Relaxed structures: Pnma NdRhO3(100) on P63mc ZnO(10-10)

2 cells of NdRhO3(100) on 5 of ZnO(10-10), with [001] along [0001]; the film is strained by +4.0% and −2.6% in the plane and −0.6% along its normal. The learned potential PET-MAD placed the film on the substrate, for up to three pairs of terminations. DFT then relaxed up to 6 Å on each side of the interface, with the rest of the substrate held and the rest of the film rigid, and the same atoms of each slab alone.

The interface (32 Nd, 176 O, 32 Rh and 80 Zn atoms), relaxed in r2SCAN+rVV10:
320
Lattice="0 5.2019 0 -16.1602 0 0 0 0 57.6" pbc="T T F"
O -14.547 3.217 6.606
O -11.315 3.217 6.606
O -8.083 3.217 6.606
O -4.851 3.217 6.606
O -1.619 3.217 6.606
Zn -14.551 5.027 6.93
Zn -11.319 5.027 6.93
Zn -8.087 5.027 6.93
Zn -4.855 5.027 6.93
Zn -1.623 5.027 6.93
Zn -12.931 2.608 7.408
Zn -9.699 2.608 7.408
Zn -6.467 2.608 7.408
Zn -3.235 2.608 7.408
Zn -0.003 2.608 7.408
O -12.935 0.644 7.534
O -9.703 0.644 7.534
O -6.471 0.644 7.534
O -3.239 0.644 7.534
O -0.007 0.644 7.534
O -12.929 3.235 9.364
O -9.697 3.235 9.364
O -6.465 3.235 9.364
O -3.233 3.235 9.364
O -0.001 3.235 9.364
Zn -12.93 5.194 9.437
Zn -9.698 5.194 9.437
Zn -6.465 5.194 9.437
Zn -3.233 5.194 9.437
Zn -0.002 5.194 9.437
O -14.545 0.644 10.313
O -11.313 0.644 10.313
O -8.081 0.644 10.313
O -4.849 0.644 10.313
O -1.617 0.644 10.313
Zn -14.545 2.624 10.282
Zn -11.313 2.624 10.282
Zn -8.081 2.624 10.282
Zn -4.849 2.624 10.282
Zn -1.617 2.624 10.282
Zn -14.544 0.002 12.167
Zn -11.312 0.002 12.167
Zn -8.08 0.002 12.167
Zn -4.848 0.002 12.167
Zn -1.616 0.002 12.167
O -14.544 3.228 12.167
O -11.312 3.228 12.167
O -8.08 3.228 12.167
O -4.848 3.228 12.167
O -1.616 3.228 12.167
O -12.928 0.627 13.1
O -9.696 0.627 13.1
O -6.464 0.627 13.1
O -3.232 0.627 13.1
O 0 0.627 13.1
Zn -12.928 2.603 13.1
Zn -9.696 2.603 13.1
Zn -6.464 2.603 13.1
Zn -3.232 2.603 13.1
Zn 0 2.603 13.1
Zn -12.928 0.002 14.966
Zn -9.696 0.002 14.966
Zn -6.464 0.002 14.966
Zn -3.232 0.002 14.966
Zn 0 0.002 14.966
O -12.928 3.228 14.966
O -9.696 3.228 14.966
O -6.464 3.228 14.966
O -3.232 3.228 14.966
O 0 3.228 14.966
O -14.544 0.627 15.899
O -11.312 0.627 15.899
O -8.08 0.627 15.899
O -4.848 0.627 15.899
O -1.616 0.627 15.899
Zn -14.544 2.603 15.899
Zn -11.312 2.603 15.899
Zn -8.08 2.603 15.899
Zn -4.848 2.603 15.899
Zn -1.616 2.603 15.899
Zn -14.544 0.002 17.765
Zn -11.312 0.002 17.765
Zn -8.08 0.002 17.765
Zn -4.848 0.002 17.765
Zn -1.616 0.002 17.765
O -14.544 3.228 17.765
O -11.312 3.228 17.765
O -8.08 3.228 17.765
O -4.848 3.228 17.765
O -1.616 3.228 17.765
O -12.928 0.627 18.698
O -9.696 0.627 18.698
O -6.464 0.627 18.698
O -3.232 0.627 18.698
O 0 0.627 18.698
Zn -12.928 2.603 18.698
Zn -9.696 2.603 18.698
Zn -6.464 2.603 18.698
Zn -3.232 2.603 18.698
Zn 0 2.603 18.698
Zn -12.928 0.002 20.564
Zn -9.696 0.002 20.564
Zn -6.464 0.002 20.564
Zn -3.232 0.002 20.564
Zn 0 0.002 20.564
O -12.928 3.228 20.564
O -9.696 3.228 20.564
O -6.464 3.228 20.564
O -3.232 3.228 20.564
O 0 3.228 20.564
O -14.544 0.627 21.497
O -11.312 0.627 21.497
O -8.08 0.627 21.497
O -4.848 0.627 21.497
O -1.616 0.627 21.497
Zn -14.544 2.603 21.497
Zn -11.312 2.603 21.497
Zn -8.08 2.603 21.497
Zn -4.848 2.603 21.497
Zn -1.616 2.603 21.497
O -14.545 3.21 23.324
O -11.326 3.238 23.332
O -1.603 3.237 23.332
Zn -11.278 0.009 23.382
Zn -1.651 0.008 23.382
Zn -8.105 0.059 23.383
Zn -4.825 0.059 23.383
O -8.082 3.282 23.36
O -4.846 3.282 23.36
Zn -14.545 5.176 23.378
Zn -16.15 2.536 24.211
Zn -12.939 2.537 24.211
Zn -9.721 2.627 24.246
Zn -3.208 2.626 24.246
O -12.91 0.566 24.309
O -0.02 0.564 24.311
O -6.465 0.749 24.292
Zn -6.464 2.739 24.303
O -9.681 0.658 24.39
O -3.247 0.656 24.389
Zn -6.465 0.262 26.145
O -16.056 3.104 26.053
O -13.034 3.106 26.053
O -9.821 3.328 26.058
O -3.107 3.325 26.058
O -6.463 3.441 26.21
Zn -12.819 5.071 26.178
Zn -0.112 5.069 26.18
Zn -9.693 0.095 26.342
Zn -3.237 0.092 26.34
Zn -14.545 2.24 26.937
Zn -8.18 2.713 26.914
Zn -4.747 2.711 26.916
O -14.545 0.324 27.03
Zn -11.381 2.597 27.005
Zn -1.547 2.594 27.007
O -11.35 0.654 27.251
O -1.582 0.651 27.255
O -8.038 0.785 27.299
O -4.891 0.783 27.295
O -12.153 3.499 28.585
O -0.768 3.497 28.584
O -8.649 3.561 28.6
O -4.272 3.563 28.6
Nd -6.46 4.609 29.025
Nd -14.539 4.497 29.11
O -14.54 2.12 29.2
Rh -12.426 1.84 29.622
Rh -0.493 1.841 29.623
Rh -8.481 1.852 29.631
Rh -4.439 1.857 29.635
O -6.46 2.285 29.578
Nd -10.449 4.47 29.803
Nd -2.47 4.479 29.797
O -10.478 1.567 30.045
O -2.442 1.575 30.051
O -16.115 0.091 30.643
O -12.965 0.092 30.644
O -8.005 0.116 30.667
O -4.915 0.118 30.667
O -8.668 2.611 31.437
O -4.256 2.614 31.444
O -12.383 2.582 31.451
O -0.531 2.577 31.451
Nd -14.538 1.545 31.969
Nd -6.461 1.597 31.993
O -10.499 4.719 32.174
O -2.415 4.719 32.17
Rh -12.543 4.331 32.398
Rh -8.449 4.34 32.404
Rh -4.466 4.348 32.407
Rh -0.371 4.324 32.394
O -14.537 3.842 32.554
O -6.457 3.874 32.588
Nd -10.496 1.844 32.759
Nd -2.425 1.845 32.758
O -16.116 0.755 33.557
O -12.966 0.76 33.56
O -8.053 0.773 33.557
O -4.87 0.778 33.559
O -12.12 3.413 34.179
O -8.863 3.374 34.17
O -4.04 3.413 34.179
O -0.783 3.374 34.17
Nd -14.553 4.47 34.864
Nd -6.472 4.47 34.864
O -10.514 1.27 35.13
O -2.434 1.27 35.13
Rh -12.517 1.73 35.292
Rh -8.479 1.732 35.291
Rh -4.437 1.73 35.292
Rh -0.398 1.732 35.291
O -14.516 2.191 35.459
O -6.436 2.191 35.459
Nd -10.49 4.192 35.718
Nd -2.41 4.192 35.718
O -12.914 0.041 36.401
O -4.834 0.041 36.401
O -8.088 0.09 36.42
O -0.007 0.09 36.42
O -8.876 2.647 37.075
O -0.796 2.647 37.075
O -12.132 2.688 37.06
O -4.051 2.688 37.06
Nd -14.526 1.589 37.759
Nd -6.446 1.589 37.759
O -10.477 4.791 38.018
O -2.397 4.791 38.018
Rh -12.518 4.329 38.187
Rh -8.477 4.331 38.185
Rh -4.438 4.329 38.187
Rh -0.397 4.331 38.185
O -14.556 3.869 38.351
O -6.476 3.869 38.351
Nd -10.508 1.865 38.612
Nd -2.427 1.865 38.612
O -12.908 0.77 39.312
O -8.085 0.818 39.297
O -4.828 0.77 39.312
O -0.004 0.818 39.297
O -12.12 3.413 39.967
O -8.863 3.374 39.958
O -4.04 3.413 39.967
O -0.783 3.374 39.958
Nd -14.553 4.47 40.652
Nd -6.472 4.47 40.652
O -10.514 1.27 40.918
O -2.434 1.27 40.918
Rh -12.517 1.73 41.08
Rh -8.479 1.732 41.079
Rh -4.437 1.73 41.08
Rh -0.398 1.732 41.079
O -14.516 2.191 41.247
O -6.436 2.191 41.247
Nd -10.49 4.192 41.506
Nd -2.41 4.192 41.506
O -12.914 0.041 42.189
O -4.834 0.041 42.189
O -8.088 0.09 42.208
O -0.007 0.09 42.208
O -12.132 2.688 42.848
O -4.051 2.688 42.848
O -8.876 2.647 42.863
O -0.796 2.647 42.863
Nd -14.526 1.589 43.547
Nd -6.446 1.589 43.547
O -10.477 4.791 43.806
O -2.397 4.791 43.806
Rh -12.518 4.329 43.974
Rh -8.477 4.331 43.972
Rh -4.438 4.329 43.974
Rh -0.397 4.331 43.972
O -14.556 3.869 44.139
O -6.476 3.869 44.139
Nd -10.508 1.865 44.4
Nd -2.427 1.865 44.4
O -12.908 0.77 45.099
O -8.085 0.818 45.085
O -4.828 0.77 45.099
O -0.004 0.818 45.085
O -8.863 3.374 45.746
O -0.783 3.374 45.746
O -12.12 3.413 45.755
O -4.04 3.413 45.755
Nd -14.531 4.426 46.486
Nd -6.451 4.426 46.486
O -10.487 1.29 46.763
O -2.407 1.29 46.763
Rh -12.512 1.749 46.921
Rh -8.461 1.743 46.919
Rh -4.432 1.749 46.921
Rh -0.381 1.743 46.919
O -14.526 2.154 47.238
O -6.446 2.154 47.238
Nd -10.486 4.166 47.347
Nd -2.406 4.166 47.347
O -12.766 0.013 47.881
O -8.212 0.009 47.88
O -4.686 0.013 47.881
O -0.132 0.009 47.88
O -12.123 2.723 48.692
O -8.852 2.723 48.692
O -4.043 2.723 48.692
O -0.771 2.723 48.692
Nd -14.528 1.77 49.692
Nd -6.448 1.77 49.692
Rh -12.568 4.578 49.724
Rh -8.407 4.578 49.724
Rh -4.488 4.578 49.724
Rh -0.327 4.578 49.724
O -14.527 4.125 49.905
O -6.447 4.125 49.905
O -10.488 4.715 49.872
O -2.408 4.715 49.872
Nd -10.486 1.845 50.287
Nd -2.406 1.845 50.287
O -12.635 0.929 50.885
O -8.338 0.93 50.884
O -4.555 0.929 50.885
O -0.258 0.93 50.884

The strained slab of Pnma NdRhO3(100) alone (32 Nd, 96 O and 32 Rh atoms), relaxed in r2SCAN+rVV10:
160
Lattice="0 5.2019 0 -16.1602 0 0 0 0 35.84" pbc="T T F"
O -12.367 3.606 6.778
O -8.635 3.605 6.778
O -4.287 3.606 6.779
O -0.555 3.604 6.778
Nd -14.54 4.471 7.367
Nd -6.46 4.471 7.366
O -10.501 1.489 7.646
O -2.421 1.489 7.647
Rh -12.447 1.98 7.863
Rh -8.555 1.978 7.861
Rh -4.367 1.98 7.864
Rh -0.475 1.979 7.862
O -14.541 2.252 7.882
O -6.461 2.252 7.882
Nd -10.501 4.384 7.958
Nd -2.421 4.384 7.958
O -16.131 0.147 8.921
O -12.952 0.149 8.921
O -8.051 0.147 8.921
O -4.872 0.149 8.921
O -12.233 2.614 9.709
O -8.77 2.61 9.705
O -4.153 2.614 9.709
O -0.69 2.61 9.705
Nd -14.541 1.58 10.237
Nd -6.461 1.58 10.237
O -10.499 4.803 10.358
O -2.419 4.803 10.358
Rh -8.477 4.348 10.645
Rh -0.397 4.348 10.645
Rh -12.521 4.355 10.649
Rh -4.441 4.355 10.649
O -14.539 3.866 10.824
O -6.459 3.866 10.824
Nd -10.503 1.844 11.112
Nd -2.423 1.844 11.112
O -16.129 0.771 11.821
O -12.955 0.777 11.822
O -8.049 0.771 11.821
O -4.875 0.777 11.822
O -8.864 3.384 12.445
O -0.784 3.384 12.445
O -12.121 3.423 12.454
O -4.041 3.423 12.454
Nd -14.553 4.48 13.138
Nd -6.473 4.48 13.138
O -10.515 1.281 13.405
O -2.435 1.281 13.405
Rh -12.518 1.74 13.566
Rh -8.479 1.742 13.566
Rh -4.438 1.74 13.566
Rh -0.399 1.742 13.566
O -14.517 2.201 13.734
O -6.437 2.201 13.734
Nd -10.491 4.203 13.993
Nd -2.411 4.203 13.993
O -12.915 0.051 14.675
O -8.088 0.1 14.695
O -4.835 0.051 14.675
O -0.008 0.1 14.695
O -12.133 2.699 15.335
O -8.877 2.657 15.35
O -4.052 2.699 15.335
O -0.797 2.657 15.35
Nd -14.527 1.6 16.034
Nd -6.447 1.6 16.034
O -10.478 4.801 16.293
O -2.398 4.801 16.293
Rh -12.519 4.339 16.461
Rh -8.478 4.341 16.459
Rh -4.439 4.339 16.461
Rh -0.398 4.341 16.459
O -14.557 3.88 16.626
O -6.477 3.88 16.626
Nd -10.508 1.875 16.886
Nd -2.428 1.875 16.886
O -12.909 0.781 17.586
O -8.085 0.829 17.572
O -4.829 0.781 17.586
O -0.005 0.829 17.572
O -12.121 3.423 18.242
O -8.864 3.384 18.232
O -4.041 3.423 18.242
O -0.784 3.384 18.232
Nd -14.553 4.48 18.926
Nd -6.473 4.48 18.926
O -10.515 1.281 19.192
O -2.435 1.281 19.192
Rh -12.518 1.74 19.354
Rh -8.479 1.742 19.354
Rh -4.438 1.74 19.354
Rh -0.399 1.742 19.354
O -14.517 2.201 19.521
O -6.437 2.201 19.521
Nd -10.491 4.203 19.78
Nd -2.411 4.203 19.78
O -12.915 0.051 20.463
O -8.088 0.1 20.483
O -4.835 0.051 20.463
O -0.008 0.1 20.483
O -12.133 2.699 21.123
O -8.877 2.657 21.137
O -4.052 2.699 21.123
O -0.797 2.657 21.137
Nd -14.527 1.6 21.821
Nd -6.447 1.6 21.821
O -10.478 4.801 22.08
O -2.398 4.801 22.08
Rh -12.519 4.339 22.249
Rh -8.478 4.341 22.247
Rh -4.439 4.339 22.249
Rh -0.398 4.341 22.247
O -14.557 3.88 22.414
O -6.477 3.88 22.414
Nd -10.508 1.875 22.674
Nd -2.428 1.875 22.674
O -12.909 0.781 23.374
O -8.085 0.829 23.359
O -4.829 0.781 23.374
O -0.005 0.829 23.359
O -12.121 3.423 24.029
O -8.864 3.384 24.02
O -4.041 3.423 24.029
O -0.784 3.384 24.02
Nd -14.532 4.436 24.761
Nd -6.452 4.436 24.761
O -10.488 1.301 25.038
O -2.408 1.301 25.038
Rh -12.513 1.759 25.195
Rh -8.462 1.753 25.193
Rh -4.433 1.759 25.195
Rh -0.382 1.753 25.193
O -14.527 2.165 25.512
O -6.447 2.165 25.512
Nd -10.487 4.177 25.622
Nd -2.407 4.177 25.622
O -12.767 0.024 26.156
O -8.213 0.02 26.155
O -4.687 0.024 26.156
O -0.133 0.02 26.155
O -12.123 2.733 26.967
O -8.852 2.733 26.966
O -4.043 2.733 26.967
O -0.772 2.733 26.966
Nd -14.529 1.78 27.966
Nd -6.449 1.78 27.966
Rh -12.569 4.588 27.999
Rh -8.408 4.588 27.999
Rh -4.489 4.588 27.999
Rh -0.327 4.588 27.999
O -10.489 4.725 28.147
O -2.409 4.725 28.147
O -14.528 4.135 28.179
O -6.448 4.135 28.179
Nd -10.487 1.855 28.562
Nd -2.407 1.855 28.562
O -12.636 0.94 29.159
O -8.339 0.94 29.158
O -4.556 0.94 29.159
O -0.259 0.94 29.158

The interface (32 Nd, 176 O, 32 Rh and 80 Zn atoms), relaxed in r2SCAN+rVV10:
320
Lattice="0 5.2019 0 -16.1602 0 0 0 0 57.6" pbc="T T F"
O -14.547 3.217 6.604
O -11.315 3.217 6.604
O -8.083 3.217 6.604
O -4.851 3.217 6.604
O -1.619 3.217 6.604
Zn -14.551 5.027 6.928
Zn -11.319 5.027 6.928
Zn -8.087 5.027 6.928
Zn -4.855 5.027 6.928
Zn -1.623 5.027 6.928
Zn -12.931 2.608 7.406
Zn -9.699 2.608 7.406
Zn -6.467 2.608 7.406
Zn -3.235 2.608 7.406
Zn -0.003 2.608 7.406
O -12.935 0.644 7.532
O -9.703 0.644 7.532
O -6.471 0.644 7.532
O -3.239 0.644 7.532
O -0.007 0.644 7.532
O -12.929 3.235 9.362
O -9.697 3.235 9.362
O -6.465 3.235 9.362
O -3.233 3.235 9.362
O -0.001 3.235 9.362
Zn -12.93 5.194 9.435
Zn -9.698 5.194 9.435
Zn -6.465 5.194 9.435
Zn -3.233 5.194 9.435
Zn -0.002 5.194 9.435
O -14.545 0.644 10.311
O -11.313 0.644 10.311
O -8.081 0.644 10.311
O -4.849 0.644 10.311
O -1.617 0.644 10.311
Zn -14.545 2.624 10.28
Zn -11.313 2.624 10.28
Zn -8.081 2.624 10.28
Zn -4.849 2.624 10.28
Zn -1.617 2.624 10.28
Zn -14.544 0.002 12.165
Zn -11.312 0.002 12.165
Zn -8.08 0.002 12.165
Zn -4.848 0.002 12.165
Zn -1.616 0.002 12.165
O -14.544 3.228 12.165
O -11.312 3.228 12.165
O -8.08 3.228 12.165
O -4.848 3.228 12.165
O -1.616 3.228 12.165
O -12.928 0.627 13.098
O -9.696 0.627 13.098
O -6.464 0.627 13.098
O -3.232 0.627 13.098
O 0 0.627 13.098
Zn -12.928 2.603 13.098
Zn -9.696 2.603 13.098
Zn -6.464 2.603 13.098
Zn -3.232 2.603 13.098
Zn 0 2.603 13.098
Zn -12.928 0.002 14.964
Zn -9.696 0.002 14.964
Zn -6.464 0.002 14.964
Zn -3.232 0.002 14.964
Zn 0 0.002 14.964
O -12.928 3.228 14.964
O -9.696 3.228 14.964
O -6.464 3.228 14.964
O -3.232 3.228 14.964
O 0 3.228 14.964
O -14.544 0.627 15.897
O -11.312 0.627 15.897
O -8.08 0.627 15.897
O -4.848 0.627 15.897
O -1.616 0.627 15.897
Zn -14.544 2.603 15.897
Zn -11.312 2.603 15.897
Zn -8.08 2.603 15.897
Zn -4.848 2.603 15.897
Zn -1.616 2.603 15.897
Zn -14.544 0.002 17.763
Zn -11.312 0.002 17.763
Zn -8.08 0.002 17.763
Zn -4.848 0.002 17.763
Zn -1.616 0.002 17.763
O -14.544 3.228 17.763
O -11.312 3.228 17.763
O -8.08 3.228 17.763
O -4.848 3.228 17.763
O -1.616 3.228 17.763
O -12.928 0.627 18.696
O -9.696 0.627 18.696
O -6.464 0.627 18.696
O -3.232 0.627 18.696
O 0 0.627 18.696
Zn -12.928 2.603 18.696
Zn -9.696 2.603 18.696
Zn -6.464 2.603 18.696
Zn -3.232 2.603 18.696
Zn 0 2.603 18.696
Zn -12.928 0.002 20.562
Zn -9.696 0.002 20.562
Zn -6.464 0.002 20.562
Zn -3.232 0.002 20.562
Zn 0 0.002 20.562
O -12.928 3.228 20.562
O -9.696 3.228 20.562
O -6.464 3.228 20.562
O -3.232 3.228 20.562
O 0 3.228 20.562
O -14.544 0.627 21.495
O -11.312 0.627 21.495
O -8.08 0.627 21.495
O -4.848 0.627 21.495
O -1.616 0.627 21.495
Zn -14.544 2.603 21.495
Zn -11.312 2.603 21.495
Zn -8.08 2.603 21.495
Zn -4.848 2.603 21.495
Zn -1.616 2.603 21.495
O -8.152 3.298 23.296
O -4.85 3.271 23.306
O -1.498 3.277 23.281
Zn -14.524 0.034 23.426
Zn -11.333 0.048 23.44
Zn -4.849 0.038 23.376
Zn -1.529 0.032 23.39
Zn -8.131 0.06 23.38
O -14.517 3.249 23.368
O -11.353 3.26 23.373
Zn -3.144 2.601 23.994
Zn -6.533 2.635 24.085
O -6.489 0.69 24.248
O -3.193 0.661 24.225
Zn -16.127 2.579 24.271
Zn -9.714 2.638 24.255
O -16.126 0.612 24.446
O -9.7 0.668 24.403
Zn -12.944 2.633 24.355
O -12.935 0.646 24.473
O -3.158 3.298 25.804
O -6.413 3.375 25.898
O -0.197 3.229 26.085
O -9.585 3.31 26.086
Zn -3.228 5.199 26.142
Zn -6.463 0.1 26.192
Zn -4.782 2.481 26.196
O -12.963 3.269 26.261
Zn -12.975 0.08 26.446
Zn -9.513 0.08 26.353
Zn -0.06 5.192 26.427
Zn -11.216 2.502 26.796
O -4.821 0.784 26.904
Zn -1.77 2.415 26.891
Zn -14.727 2.748 27.002
Zn -7.936 2.767 26.975
O -11.205 0.465 27.219
O -1.753 0.442 27.295
O -14.641 0.851 27.337
O -7.889 0.865 27.27
O -2.777 2.633 28.521
O -7.327 3.737 28.545
O -15.169 3.776 28.596
O -10.959 2.64 28.671
Nd -5.069 3.039 29.283
Rh -15.071 0.416 29.444
Rh -7.208 0.359 29.444
Rh -11.042 0.775 29.414
Rh -2.776 0.811 29.432
O -5.084 0.079 29.598
O -13.066 0.257 29.618
Nd -13.008 3.195 29.678
O -9.104 0.882 29.867
O -0.867 1.001 29.851
Nd -0.92 3.324 29.947
Nd -9.061 3.21 30.02
O -14.695 2.054 30.72
O -6.673 2.059 30.657
O -3.575 1.96 30.842
O -11.56 1.829 31.002
O -10.791 4.526 31.124
O -2.595 4.637 31.145
O -15.455 4.781 31.318
O -7.397 4.761 31.326
Nd -5.108 0.566 31.967
Nd -13.207 0.577 32.081
O -9.066 2.621 32.332
O -1.002 2.659 32.256
Rh -15.156 3.088 32.432
Rh -7.051 3.071 32.426
Rh -3.02 3.058 32.42
O -13.114 3.482 32.428
Rh -11.079 3.023 32.478
O -5.038 3.521 32.529
Nd -9.167 0.329 32.753
Nd -1.073 0.37 32.753
O -3.457 1.404 33.54
O -11.56 1.412 33.601
O -6.642 1.439 33.559
O -14.74 1.472 33.584
O -10.715 4.012 34.194
O -2.635 4.012 34.194
O -15.538 4.051 34.185
O -7.458 4.051 34.185
Nd -13.148 2.955 34.879
Nd -5.067 2.955 34.879
O -9.11 0.953 35.145
O -1.029 0.953 35.145
Rh -15.154 0.491 35.306
Rh -11.112 0.493 35.306
Rh -7.074 0.491 35.306
Rh -3.032 0.493 35.306
O -13.111 0.032 35.474
O -5.031 0.032 35.474
Nd -9.085 3.232 35.733
Nd -1.005 3.232 35.733
O -14.763 2.133 36.435
O -6.683 2.133 36.435
O -11.509 2.182 36.415
O -3.429 2.182 36.415
O -10.727 4.737 37.075
O -2.647 4.737 37.075
O -15.551 4.778 37.09
O -7.471 4.778 37.09
Nd -13.121 0.634 37.774
Nd -5.041 0.634 37.774
O -9.072 2.634 38.033
O -0.992 2.634 38.033
Rh -15.152 3.094 38.199
Rh -11.113 3.096 38.201
Rh -7.072 3.094 38.199
Rh -3.033 3.096 38.201
O -13.151 3.555 38.366
O -5.071 3.555 38.366
Nd -9.102 0.358 38.626
Nd -1.022 0.358 38.626
O -14.76 1.405 39.312
O -6.68 1.405 39.312
O -11.503 1.452 39.326
O -3.423 1.452 39.326
O -10.715 4.012 39.982
O -2.635 4.012 39.982
O -15.538 4.051 39.972
O -7.458 4.051 39.972
Nd -13.148 2.955 40.666
Nd -5.067 2.955 40.666
O -9.11 0.953 40.932
O -1.029 0.953 40.932
Rh -15.154 0.491 41.094
Rh -11.112 0.493 41.094
Rh -7.074 0.491 41.094
Rh -3.032 0.493 41.094
O -13.111 0.032 41.262
O -5.031 0.032 41.262
Nd -9.085 3.232 41.521
Nd -1.005 3.232 41.521
O -14.763 2.133 42.223
O -6.683 2.133 42.223
O -11.509 2.182 42.203
O -3.429 2.182 42.203
O -10.727 4.737 42.863
O -2.647 4.737 42.863
O -15.551 4.778 42.877
O -7.471 4.778 42.877
Nd -13.121 0.634 43.561
Nd -5.041 0.634 43.561
O -9.072 2.634 43.82
O -0.992 2.634 43.82
Rh -15.152 3.094 43.987
Rh -11.113 3.096 43.989
Rh -7.072 3.094 43.987
Rh -3.033 3.096 43.989
O -13.151 3.555 44.154
O -5.071 3.555 44.154
Nd -9.102 0.358 44.414
Nd -1.022 0.358 44.414
O -14.76 1.405 45.099
O -6.68 1.405 45.099
O -11.503 1.452 45.114
O -3.423 1.452 45.114
O -10.715 4.012 45.77
O -2.635 4.012 45.77
O -15.538 4.051 45.76
O -7.458 4.051 45.76
Nd -13.105 2.953 46.527
Nd -5.025 2.953 46.527
O -9.098 0.935 46.749
O -1.018 0.935 46.749
Rh -15.137 0.48 46.943
Rh -11.14 0.488 46.91
Rh -7.057 0.48 46.943
Rh -3.06 0.488 46.91
O -13.138 0.013 47.248
O -5.058 0.013 47.248
Nd -9.044 3.209 47.326
Nd -0.964 3.209 47.326
O -14.867 2.212 47.954
O -6.787 2.212 47.954
O -11.644 2.026 48.176
O -3.564 2.026 48.176
O -10.508 4.704 48.5
O -2.428 4.704 48.5
O -15.521 4.76 48.735
O -7.441 4.76 48.735
Nd -13.194 0.607 49.745
Nd -5.114 0.607 49.745
Rh -11.321 3.405 49.707
Rh -3.241 3.405 49.707
O -9.188 2.804 49.822
O -1.108 2.804 49.822
Rh -15.168 2.963 49.77
Rh -7.088 2.963 49.77
O -13.204 3.271 50.135
O -5.124 3.271 50.135
Nd -9.127 0.474 50.285
Nd -1.047 0.474 50.285
O -15.08 1.384 50.93
O -7 1.384 50.93
O -11.276 5.018 50.943
O -3.196 5.018 50.943

The strained slab of Pnma NdRhO3(100) alone (32 Nd, 96 O and 32 Rh atoms), relaxed in r2SCAN+rVV10:
160
Lattice="0 5.2019 0 -16.1602 0 0 0 0 35.84" pbc="T T F"
O -2.901 2.43 6.728
O -15.268 3.893 6.784
O -10.931 3.856 6.801
O -7.202 3.87 6.769
Nd -13.105 3.003 7.376
Nd -5.041 3.038 7.435
O -0.942 0.695 7.466
O -9.059 0.763 7.665
O -4.948 0.083 7.902
Rh -15.194 0.321 7.88
Rh -11.01 0.282 7.883
Rh -7.086 0.291 7.862
Rh -2.82 0.771 7.918
Nd -0.999 3.16 7.933
O -13.109 5.201 7.937
Nd -9.048 3.081 7.961
O -14.71 2.119 8.923
O -11.529 2.104 8.937
O -6.643 2.097 8.933
O -3.64 2.045 9.148
O -2.426 4.597 9.425
O -15.391 4.843 9.718
O -10.826 4.838 9.727
O -7.394 4.816 9.683
Nd -5.114 0.597 10.297
Nd -13.112 0.665 10.266
O -9.074 2.643 10.37
O -0.984 2.551 10.353
Rh -15.139 3.083 10.655
Rh -11.098 3.092 10.663
Rh -7.063 3.096 10.662
Rh -2.979 3.065 10.687
O -13.117 3.573 10.85
O -5.021 3.556 10.865
Nd -1.024 0.323 11.106
Nd -9.096 0.399 11.124
O -3.443 1.411 11.815
O -14.703 1.471 11.845
O -11.517 1.462 11.84
O -6.659 1.467 11.836
O -10.699 4.012 12.473
O -2.619 4.012 12.473
O -15.523 4.051 12.463
O -7.442 4.051 12.463
Nd -13.132 2.955 13.157
Nd -5.052 2.955 13.157
O -9.094 0.953 13.423
O -1.014 0.953 13.423
Rh -15.138 0.492 13.585
Rh -11.097 0.494 13.585
Rh -7.058 0.492 13.585
Rh -3.016 0.494 13.585
O -13.095 0.033 13.752
O -5.015 0.033 13.752
Nd -9.069 3.233 14.012
Nd -0.989 3.233 14.012
O -14.747 2.133 14.714
O -6.667 2.133 14.714
O -11.493 2.183 14.694
O -3.413 2.183 14.694
O -10.711 4.737 15.354
O -2.631 4.737 15.354
O -15.535 4.778 15.368
O -7.455 4.778 15.368
Nd -13.105 0.634 16.052
Nd -5.025 0.634 16.052
O -9.057 2.634 16.311
O -0.977 2.634 16.311
Rh -15.136 3.094 16.478
Rh -11.097 3.096 16.48
Rh -7.056 3.094 16.478
Rh -3.017 3.096 16.48
O -13.135 3.556 16.645
O -5.055 3.556 16.645
Nd -9.087 0.358 16.905
Nd -1.007 0.358 16.905
O -14.744 1.405 17.59
O -6.664 1.405 17.59
O -11.487 1.453 17.605
O -3.407 1.453 17.605
O -10.699 4.012 18.26
O -2.619 4.012 18.26
O -15.523 4.051 18.251
O -7.442 4.051 18.251
Nd -13.132 2.955 18.945
Nd -5.052 2.955 18.945
O -9.094 0.953 19.211
O -1.014 0.953 19.211
Rh -15.138 0.492 19.372
Rh -11.097 0.494 19.373
Rh -7.058 0.492 19.372
Rh -3.016 0.494 19.373
O -13.095 0.033 19.54
O -5.015 0.033 19.54
Nd -9.069 3.233 19.799
Nd -0.989 3.233 19.799
O -14.747 2.133 20.502
O -6.667 2.133 20.502
O -11.493 2.183 20.482
O -3.413 2.183 20.482
O -10.711 4.737 21.141
O -2.631 4.737 21.141
O -15.535 4.778 21.156
O -7.455 4.778 21.156
Nd -13.105 0.634 21.84
Nd -5.025 0.634 21.84
O -9.057 2.634 22.099
O -0.977 2.634 22.099
Rh -15.136 3.094 22.266
Rh -11.097 3.096 22.268
Rh -7.056 3.094 22.266
Rh -3.017 3.096 22.268
O -13.135 3.556 22.433
O -5.055 3.556 22.433
Nd -9.087 0.358 22.693
Nd -1.007 0.358 22.693
O -14.744 1.405 23.378
O -6.664 1.405 23.378
O -11.487 1.453 23.393
O -3.407 1.453 23.393
O -10.699 4.012 24.048
O -2.619 4.012 24.048
O -15.523 4.051 24.039
O -7.442 4.051 24.039
Nd -13.089 2.953 24.806
Nd -5.009 2.953 24.806
O -9.082 0.936 25.028
O -1.002 0.936 25.028
Rh -15.121 0.481 25.222
Rh -11.124 0.489 25.189
Rh -7.041 0.481 25.222
Rh -3.044 0.489 25.189
O -13.123 0.013 25.526
O -5.043 0.013 25.526
Nd -9.029 3.21 25.605
Nd -0.949 3.21 25.605
O -14.851 2.212 26.232
O -6.771 2.212 26.232
O -11.628 2.027 26.454
O -3.548 2.027 26.454
O -10.493 4.704 26.778
O -2.413 4.704 26.778
O -15.505 4.761 27.014
O -7.425 4.761 27.014
Nd -13.179 0.607 28.024
Nd -5.098 0.607 28.024
Rh -15.153 2.964 28.048
Rh -7.072 2.964 28.048
Rh -11.305 3.405 27.986
Rh -3.225 3.405 27.986
O -9.172 2.804 28.101
O -1.092 2.804 28.101
O -13.188 3.271 28.414
O -5.108 3.271 28.414
Nd -9.111 0.474 28.564
Nd -1.031 0.474 28.564
O -15.064 1.384 29.208
O -6.984 1.384 29.208
O -11.26 5.019 29.222
O -3.18 5.019 29.222
